Relaxed crystal structures

RbAg3S2 (C2/m), relaxed in r2SCAN:
{"group": "C2/m", "cell": {"a": 16.07, "b": 4.297, "c": 8.862, "beta": 114.36}, "sites": [["Rb", "4i", 0.1329, 0, 0.0416], ["Ag", "4i", 0.0603, 0, 0.4053], ["Ag", "4i", 0.3112, 0, 0.5865], ["Ag", "4i", 0.4025, 0, 0.3492], ["S", "4i", 0.1967, 0, 0.7038], ["S", "4i", 0.4807, 0, 0.7732]]}

RbPt2S3 (R-3m), relaxed in r2SCAN:
{"group": "R-3m", "cell": {"a": 7.097, "c": 20.194}, "sites": [["Rb", "6c", 0, 0, 0.194], ["Pt", "3a", 0, 0, 0], ["Pt", "9e", 0.5, 0, 0], ["S", "18h", 0.1705, 0.8295, 0.0581]]}

RbAg3S2 (P-3m1), relaxed in r2SCAN:
{"group": "P-3m1", "cell": {"a": 5.829, "c": 5.907}, "sites": [["Rb", "1b", 0, 0, 0.5], ["Ag", "3e", 0.5, 0, 0], ["S", "2d", "1/3", "2/3", 0.2872]]}

RbTaS3 (Cmc21), relaxed in r2SCAN:
{"group": "Cmc2_1", "cell": {"a": 7.224, "b": 12.886, "c": 6.299}, "sites": [["Rb", "4a", 0, 0.3143, 0.75], ["Ta", "4a", 0, 0.0445, 0.137], ["S", "4a", 0, 0.2079, 0.2469], ["S", "8b", 0.2279, 0.9599, 0.3478]]}

CsTaS3 (Cmc21), relaxed in r2SCAN:
{"group": "Cmc2_1", "cell": {"a": 7.491, "b": 13.28, "c": 6.22}, "sites": [["Cs", "4a", 0, 0.3239, 0.75], ["Ta", "4a", 0, 0.0393, 0.0966], ["S", "4a", 0, 0.1911, 0.243], ["S", "8b", 0.2193, 0.9513, 0.301]]}

RbPaS3 (Pm-3m), relaxed in r2SCAN:
{"group": "Pm-3m", "cell": {"a": 5.257}, "sites": [["Rb", "1b", 0.5, 0.5, 0.5], ["Pa", "1a", 0, 0, 0], ["S", "3d", 0.5, 0, 0]]}

RbPaS3 (Pm-3m), relaxed in HSE06:
{"group": "Pm-3m", "cell": {"a": 5.234}, "sites": [["Rb", "1b", 0.5, 0.5, 0.5], ["Pa", "1a", 0, 0, 0], ["S", "3d", 0.5, 0, 0]]}

RbAu3S2 (P-3m1), relaxed in r2SCAN:
{"group": "P-3m1", "cell": {"a": 6.162, "c": 5.144}, "sites": [["Rb", "1b", 0, 0, 0.5], ["Au", "3e", 0.5, 0, 0], ["S", "2d", "1/3", "2/3", 0.2939]]}

RbAg3HgS2 (P-3m1), relaxed in r2SCAN:
{"group": "P-3m1", "cell": {"a": 5.955, "c": 6.855}, "sites": [["Rb", "1b", 0, 0, 0.5], ["Hg", "1a", 0, 0, 0], ["Ag", "3e", 0.5, 0, 0], ["S", "2d", "1/3", "2/3", 0.2525]]}

RbPaS3 (Pnma), relaxed in r2SCAN:
{"group": "Pnma", "cell": {"a": 9.398, "b": 4.117, "c": 15.425}, "sites": [["Rb", "4c", 0.4408, 0.25, 0.8193], ["Pa", "4c", 0.1728, 0.25, 0.0557], ["S", "4c", 0.2734, 0.25, 0.2023], ["S", "4c", 0.1791, 0.25, 0.4955], ["S", "4c", 0.0115, 0.25, 0.9063]]}

RbPaS3 (Cmcm), relaxed in r2SCAN:
{"group": "Cmcm", "cell": {"a": 4.042, "b": 14.005, "c": 10.175}, "sites": [["Rb", "4c", 0, 0.2585, 0.25], ["Pa", "4a", 0, 0, 0], ["S", "4c", 0, 0.9514, 0.25], ["S", "8f", 0, 0.6191, 0.4559]]}
